Relaxed structures: ZnSb2

Films of ZnSb2 were cut with (001) or (100) faces. Each has the bulk's composition, and bare surfaces. The in-plane lattice was held at the bulk's, and all atoms relaxed.

ZnSb2 (P43212), relaxed in HSE06:
{"group": "P4_32_12", "cell": {"a": 5.961, "c": 21.278}, "sites": [["Sb", "8b", 0.0163, 0.9826, 0.8741], ["Sb", "8b", 0.1634, 0.6729, 0.4502], ["Zn", "8b", 0.1484, 0.3475, 0.1975]]}

The (001) surface of ZnSb2 (P43212), 10.5 Å film, relaxed in HSE06:
12
Lattice="5.9615 0 0 0 5.9615 0 0 0 21.4892" pbc="T T F"
Sb 4.178 1.138 6.278
Zn 2.381 5.351 7.048
Sb 3.129 3.019 8.055
Sb 0.038 5.903 8.108
Zn 5.081 3.877 9.632
Sb 1.041 2.006 9.686
Sb 3.956 4.92 11.803
Zn 2.084 0.881 11.857
Sb 2.942 2.832 13.434
Sb 0.058 5.924 13.381
Zn 0.61 3.58 14.441
Sb 4.823 1.783 15.211

The (001) surface of ZnSb2 (P43212), 10.5 Å film, relaxed in PBEsol:
12
Lattice="5.9015 0 0 0 5.9015 0 0 0 21.4892" pbc="T T F"
Sb 4.152 1.139 6.292
Zn 2.382 5.333 7.103
Sb 3.108 3.014 8.082
Sb 0.045 5.824 8.139
Zn 5.037 3.834 9.644
Sb 1.023 1.995 9.731
Zn 2.067 0.865 11.845
Sb 3.907 4.879 11.758
Sb 2.888 2.794 13.407
Sb 0.078 5.857 13.35
Zn 0.569 3.519 14.386
Sb 4.762 1.749 15.197

The (001) surface of ZnSb2 (P43212), 10.5 Å film, relaxed in r2SCAN:
12
Lattice="5.9472 0 0 0 5.9472 0 0 0 21.4892" pbc="T T F"
Sb 4.167 1.129 6.283
Zn 2.389 5.348 7.08
Sb 3.125 3.024 8.065
Sb 0.051 5.879 8.125
Zn 5.07 3.871 9.627
Sb 1.03 2.011 9.721
Sb 3.936 4.918 11.768
Zn 2.077 0.878 11.862
Sb 2.923 2.823 13.424
Sb 0.068 5.896 13.364
Zn 0.599 3.559 14.409
Sb 4.818 1.78 15.206

The (100) surface of ZnSb2 (P43212), 8.9 Å film, relaxed in HSE06:
36
Lattice="5.9615 0 0 0 21.2797 0 0 0 21.6259" pbc="T T F"
Sb 1.583 7.517 6.634
Sb 3.755 9.303 6.699
Sb 1.938 2.868 7.275
Sb 4.273 13.958 7.383
Zn 2.532 5.366 7.876
Zn 3.265 11.572 7.97
Sb 4.102 1.186 8.15
Sb 1.996 18.042 8.546
Sb 5.646 8.313 8.588
Zn 2.565 15.409 8.778
Zn 3.764 20.003 9.067
Sb 0.302 2.402 9.541
Sb 0.189 14.159 9.484
Sb 4.302 6.118 9.71
Sb 1.477 11.667 10.006
Sb 5.804 18.752 10.241
Zn 2.498 1.013 10.369
Zn 3.47 17.246 10.705
Zn 0.49 9.354 10.921
Zn 5.479 4.307 11.257
Sb 2.823 7.847 11.385
Sb 4.458 14.933 11.62
Sb 1.321 20.481 11.916
Sb 3.283 2.918 12.085
Sb 3.169 12.441 12.142
Zn 0.784 6.597 12.559
Zn 5.546 11.19 12.848
Sb 2.665 18.287 13.038
Sb 4.976 8.558 13.079
Sb 1.121 4.134 13.475
Zn 0.284 15.028 13.656
Zn 5.513 21.234 13.75
Sb 1.292 12.642 14.242
Sb 4.919 2.452 14.351
Sb 0.775 17.297 14.927
Sb 4.564 19.082 14.991

The (100) surface of ZnSb2 (P43212), 8.9 Å film, relaxed in PBEsol:
36
Lattice="5.9015 0 0 0 21.0323 0 0 0 21.6259" pbc="T T F"
Sb 1.616 7.437 6.692
Sb 3.768 9.245 6.745
Sb 1.9 2.822 7.313
Sb 4.204 13.856 7.471
Zn 2.495 5.28 7.906
Zn 3.27 11.466 8.039
Sb 4.095 1.135 8.136
Sb 1.921 17.859 8.54
Sb 5.625 8.242 8.642
Zn 2.591 15.263 8.969
Zn 3.581 19.814 9.265
Sb 0.215 14.056 9.54
Sb 0.304 2.368 9.614
Sb 4.29 5.992 9.689
Sb 1.41 11.491 9.973
Zn 2.502 0.985 10.326
Sb 5.699 18.581 10.28
Zn 3.438 17.082 10.648
Zn 0.487 9.208 10.978
Zn 5.452 4.273 11.3
Sb 2.748 7.709 11.346
Sb 4.361 14.799 11.653
Sb 1.339 20.299 11.937
Sb 3.255 2.89 12.012
Sb 3.165 12.235 12.086
Zn 0.63 6.476 12.361
Zn 5.542 11.027 12.657
Sb 2.674 18.048 12.984
Sb 4.872 8.432 13.086
Sb 1.144 4.123 13.49
Zn 0.319 14.824 13.587
Zn 5.446 21.01 13.719
Sb 1.254 12.435 14.155
Sb 4.851 2.436 14.313
Sb 0.817 17.045 14.881
Sb 4.567 18.854 14.934

The (100) surface of ZnSb2 (P43212), 8.9 Å film, relaxed in r2SCAN:
36
Lattice="5.9472 0 0 0 21.1548 0 0 0 21.6259" pbc="T T F"
Sb 1.599 7.488 6.644
Sb 3.764 9.299 6.703
Sb 1.937 2.875 7.263
Sb 4.249 13.923 7.417
Zn 2.525 5.345 7.874
Zn 3.275 11.536 7.992
Sb 4.101 1.168 8.147
Sb 1.965 17.967 8.546
Sb 5.644 8.292 8.605
Zn 2.586 15.362 8.855
Zn 3.669 19.93 9.169
Sb 0.215 14.115 9.497
Sb 0.326 2.397 9.554
Sb 4.298 6.059 9.688
Sb 1.468 11.58 9.982
Sb 5.744 18.677 10.248
Zn 2.507 0.995 10.368
Zn 3.462 17.144 10.68
Zn 0.489 9.3 10.945
Zn 5.481 4.294 11.258
Sb 2.77 7.767 11.377
Sb 4.442 14.864 11.644
Sb 1.324 20.384 11.938
Sb 3.3 2.892 12.072
Sb 3.188 12.328 12.129
Zn 0.695 6.514 12.457
Zn 5.559 11.082 12.771
Sb 2.671 18.151 13.021
Sb 4.939 8.477 13.08
Sb 1.128 4.12 13.479
Zn 0.301 14.907 13.634
Zn 5.498 21.098 13.752
Sb 1.275 12.52 14.209
Sb 4.911 2.414 14.363
Sb 0.79 17.145 14.923
Sb 4.573 18.956 14.982
